Relaxed surfaces of RhZr2N2Se2 (R-3m)

Miller indices refer to the conventional cell with roughly a = 3.7 Å, c = 27.6 Å. A slab's termination, or an adsorbate's site, needn't be the most stable one. Unless it was free, the lattice is the bulk crystal's, which may come from another functional.

A (0001) slab (8 N, 4 Rh, 8 Se and 8 Zr atoms, net moment 2.3 μB), relaxed in r2SCAN with the first 18 atoms held:
28
Lattice="3.6949 0 0 0 6.3997 0 0 0 33.772" pbc="T T F"
Zr 1.847 1.067 12.297
Zr 0 4.266 12.297
N 0 0 12.696
N 1.847 3.2 12.696
N 1.847 1.067 14.448
N 0 4.266 14.448
Zr 0 0 14.847
Zr 1.847 3.2 14.847
Se 0 2.133 16.886
Se 1.847 5.333 16.886
Rh 0 0 18.265
Rh 1.847 3.2 18.265
Se 1.847 1.067 19.644
Se 0 4.266 19.644
Zr 0 0 21.683
Zr 1.847 3.2 21.683
N 0 2.133 22.082
N 1.847 5.333 22.082
Se 0 6.388 7.718
Rh 1.847 1.037 9.035
Rh 0 4.362 9.167
Se 0 2.16 10.23
Se 1.847 5.341 10.235
N 0 6.326 23.785
N 1.847 3.29 23.958
Zr 1.847 5.381 24.169
Zr 0 2 24.322
Se 1.847 0.998 26.097

A (0001) slab (4 N, 2 Rh, 4 Se and 4 Zr atoms, net moment 1.7 μB), relaxed in r2SCAN with the first 7 atoms held:
14
Lattice="3.6949 0 0 -1.8474 3.1998 0 0 0 31.7332" pbc="T T F"
Se 1.847 1.067 12.089
Rh 0 2.133 13.468
Se 0 0 14.847
Zr 0 2.133 16.886
N 1.847 1.067 17.285
N 0 2.133 19.037
Zr 1.847 1.067 19.437
Zr 0 0 7.656
N 0 2.133 7.791
N 0 0 9.683
Zr 0 2.133 10.162
Se 0 0 21.445
Rh 1.847 1.067 22.816
Se 0 2.133 24.099

A (10-14) slab (16 N, 8 Rh, 16 Se and 16 Zr atoms), relaxed in r2SCAN:
56
Lattice="3.6949 0 0 0 20.6204 0 0 0 26.6521" pbc="T T F"
Se 0 2.908 7.764
N 1.847 16.425 8.336
Rh 0 0.591 8.395
N 1.847 6.477 8.351
Se 0 12.489 8.62
Se 1.847 19.608 8.561
Zr 0 17.257 9.005
Zr 1.847 4.593 9.062
Zr 0 7.255 9.079
Se 1.847 9.444 9.056
Zr 1.847 14.645 9.291
N 0 5.243 10.004
N 0 15.421 10.093
Rh 1.847 0.641 10.293
Rh 1.847 11.656 10.284
N 0 18.013 11.046
N 0 7.686 11.182
Se 1.847 3.355 11.719
Zr 1.847 8.478 11.805
Se 0 10.933 11.778
Zr 1.847 18.851 11.773
Se 0 0.596 11.851
Se 1.847 13.637 11.919
Zr 0 5.727 12.016
Zr 0 16.094 12.083
N 1.847 6.497 12.819
N 1.847 16.851 12.805
Rh 0 2.674 13.246
Rh 0 12.933 13.406
N 1.847 9.11 13.833
N 1.847 19.376 13.847
Zr 0 9.88 14.636
Zr 0 20.133 14.569
Se 1.847 1.969 14.733
Zr 1.847 7.129 14.847
Se 0 15.011 14.801
Se 0 4.673 14.874
Se 1.847 12.252 14.933
Zr 1.847 17.376 14.879
N 0 7.92 15.47
N 0 18.214 15.606
Rh 1.847 3.95 16.368
Rh 1.847 14.966 16.359
N 0 0.186 16.559
N 0 10.364 16.648
Zr 1.847 0.962 17.361
Se 1.847 6.163 17.596
Zr 0 8.352 17.573
Zr 1.847 11.014 17.59
Zr 0 18.97 17.648
Se 0 3.118 18.032
Se 1.847 16.619 18.091
N 1.847 9.13 18.301
Rh 0 15.016 18.258
N 1.847 19.802 18.316
Se 0 12.699 18.888

A (10-11) slab (8 N, 4 Rh, 8 Se and 8 Zr atoms, net moment 4 μB), relaxed in r2SCAN:
28
Lattice="3.6949 0 0 -1.8474 9.4464 0 0 0 26.9691" pbc="T T F"
Se 1.847 1.303 7.186
N 0 5.146 8.179
Rh 0 0.111 8.466
Zr 0 3.135 8.543
Zr 1.847 5.733 9.035
N 1.847 3.633 9.527
Se 0 8.141 9.524
Se 0 1.38 10.721
N 1.847 5.819 11.209
Zr 1.847 3.673 11.631
Rh 1.847 0.199 11.824
Zr 0 6.365 12.2
N 0 4.244 12.583
Se 1.847 8.519 13.05
Se 1.847 2.012 13.919
N 0 6.287 14.386
Zr 0 4.165 14.769
Rh 0 0.885 15.146
Zr 1.847 6.858 15.338
N 1.847 4.711 15.76
Se 0 9.15 16.248
Se 0 2.39 17.445
N 1.847 6.897 17.442
Zr 1.847 4.797 17.934
Zr 0 7.395 18.426
Rh 1.847 0.973 18.503
N 0 5.384 18.79
Se 1.847 9.227 19.783

A (10-17) slab (10 N, 5 Rh, 10 Se and 10 Zr atoms, net moment 3.5 μB), relaxed in r2SCAN:
35
Lattice="3.6949 0 0 -1.8474 11.9935 0 0 0 26.9422" pbc="T T F"
Se 0 7.222 7.593
N 0 4.186 7.766
Zr 1.847 5.2 8.251
Rh 0 9.426 8.652
Se 1.847 0.393 8.911
Zr 0 2.694 9.076
N 1.847 3.579 9.724
Se 1.847 9.67 10.069
N 1.847 6.288 10.166
Zr 0 7.233 10.57
Rh 0 0.009 10.754
Zr 1.847 4.643 11.539
Se 0 2.316 11.872
N 0 5.575 12.107
Se 0 11.58 12.397
N 0 8.309 12.483
Zr 1.847 9.274 13.022
Rh 1.847 1.992 13.471
Zr 0 6.703 13.92
Se 1.847 4.397 14.545
N 1.847 7.668 14.46
N 1.847 10.403 14.835
Se 0 1.668 15.07
Zr 0 11.335 15.404
Rh 0 3.975 16.188
Zr 1.847 8.745 16.372
N 0 9.689 16.776
Se 0 6.307 16.873
N 1.847 0.405 17.218
Zr 0 1.29 17.867
Se 1.847 3.591 18.031
Rh 1.847 6.551 18.29
Zr 0 10.777 18.691
N 1.847 11.791 19.176
Se 1.847 8.755 19.349
